Relaxed structures from a DFT study of HfCl4 adsorbed on AlN(10-10), with one NH2 on each top Al and one H on each top N

They can include metastable forms and reference structures, such as a clean host or a free molecule. Learned potentials proposed many of the starting structures, and made any amorphous part.

A slab (Al48Cl4H36HfN60), relaxed in r2SCAN+rVV10 with the first 72 atoms held:
149
Lattice="10.556 0 0 -4.6852 8.7729 0 0 0 35" pbc="T T F"
H 1.182 0.505 5
H 3.92 1.971 5
H 6.657 3.428 5
H -1.161 4.895 5
H 1.577 6.352 5
H 4.315 7.818 5
H 2.739 0.37 5.476
H 5.476 1.83 5.475
H 8.215 3.294 5.476
H 0.396 4.754 5.475
H 3.135 6.218 5.476
H 5.872 7.679 5.476
N 1.778 0.233 5.77
N 4.515 1.695 5.77
N 7.253 3.156 5.771
N -0.566 4.62 5.77
N 2.173 6.081 5.771
N 4.91 7.544 5.77
H 8.093 1.277 6.665
H 0.274 2.738 6.665
H 3.012 4.201 6.665
H 5.75 5.662 6.665
H -2.068 7.125 6.665
H 0.67 8.586 6.665
Al 1.391 0.721 7.49
Al 4.128 2.183 7.49
Al 6.866 3.645 7.49
Al -0.952 5.107 7.49
Al 1.786 6.569 7.49
Al 4.524 8.031 7.49
N 8.298 0.921 7.607
N 0.48 2.384 7.607
N 3.218 3.846 7.607
N 5.955 5.308 7.607
N -1.863 6.77 7.607
N 0.875 8.232 7.607
N 3.023 0.95 8.423
N 5.761 2.412 8.423
N -2.057 3.875 8.423
N 0.681 5.337 8.423
N 3.418 6.799 8.423
N -4.4 8.261 8.423
Al 6.633 0.752 8.457
Al 9.371 2.214 8.457
Al 1.553 3.676 8.457
Al 4.29 5.138 8.457
Al 7.028 6.6 8.457
Al -0.79 8.062 8.457
Al 0.003 0.001 10.213
N 6.924 0.212 10.232
Al 2.741 1.463 10.213
N -0.894 1.674 10.232
Al 5.479 2.925 10.213
N 1.843 3.136 10.232
Al -2.339 4.387 10.213
N 4.581 4.598 10.232
Al 0.398 5.849 10.213
N -3.237 6.06 10.232
Al 3.136 7.311 10.213
N -0.499 7.522 10.232
Al 5.278 0.001 11.131
N 1.648 0.213 11.116
Al 8.016 1.463 11.131
N 4.386 1.676 11.116
Al 0.198 2.925 11.131
N 7.124 3.138 11.116
Al 2.936 4.387 11.131
N -0.695 4.6 11.116
Al 5.673 5.849 11.131
N 2.043 6.062 11.116
Al -2.145 7.311 11.131
N 4.781 7.524 11.116
Al 1.37 0.732 12.909
N 8.295 0.945 12.918
Al 4.105 2.193 12.907
N 0.477 2.406 12.92
Al 6.847 3.656 12.906
N 3.213 3.867 12.922
Al -0.973 5.117 12.907
N 5.951 5.329 12.921
Al 1.763 6.58 12.905
N -1.867 6.791 12.916
Al 4.504 8.044 12.905
N 0.87 8.255 12.918
Al 6.648 0.733 13.816
N 3.015 0.947 13.811
Al -1.167 2.193 13.826
N 5.752 2.409 13.805
Al 1.566 3.654 13.825
N 8.489 3.866 13.809
Al 4.306 5.115 13.816
N 0.674 5.328 13.802
Al -3.509 6.582 13.818
N 3.415 6.788 13.801
Al -0.779 8.043 13.821
N 6.148 8.252 13.808
Al -0.003 0.029 15.587
N 6.928 0.219 15.599
Al 2.719 1.475 15.596
N -0.883 1.677 15.609
Al 5.467 2.932 15.583
N 1.854 3.144 15.619
Al -2.343 4.408 15.589
N 4.585 4.594 15.623
Al 0.378 5.872 15.578
N -3.237 6.062 15.605
Al 3.113 7.343 15.567
N -0.507 7.522 15.601
N 1.656 0.177 16.439
N 4.389 1.654 16.428
N 7.129 3.122 16.431
N -0.675 4.572 16.425
N 2.05 6.057 16.415
N 4.781 7.505 16.424
Al 8.039 1.444 16.542
Al 2.936 4.4 16.513
Al 5.684 5.84 16.496
Al 0.607 8.743 16.532
Al 0.217 2.904 16.571
Al -2.127 7.289 16.562
H 1.451 0.596 17.365
H 4.337 1.911 17.419
H 6.948 3.331 17.416
H -0.907 4.931 17.364
H 1.832 6.441 17.35
H 4.576 7.757 17.395
N -1.766 6.686 18.242
N 0.891 8.176 18.23
N 8.308 1.16 18.3
N 0.537 2.286 18.252
N 5.948 5.553 18.338
N 3.077 4.115 18.37
H 6.863 5.141 18.524
H -0.325 1.907 18.645
H 2.958 3.132 18.611
H -0.807 6.804 18.552
H 1.782 8.464 18.622
H 6.044 6.486 18.742
H 8.706 0.362 18.773
H 2.251 4.56 18.774
H 0.207 8.392 18.945
H 7.724 1.633 18.978
H 0.99 2.793 18.998
H -2.347 6.808 19.06
Cl 5.548 2.576 19.457
Cl 3.595 6.933 19.766
Hf 4.588 4.74 20.042
Cl 2.963 3.904 21.54
Cl 6.339 5.382 21.492
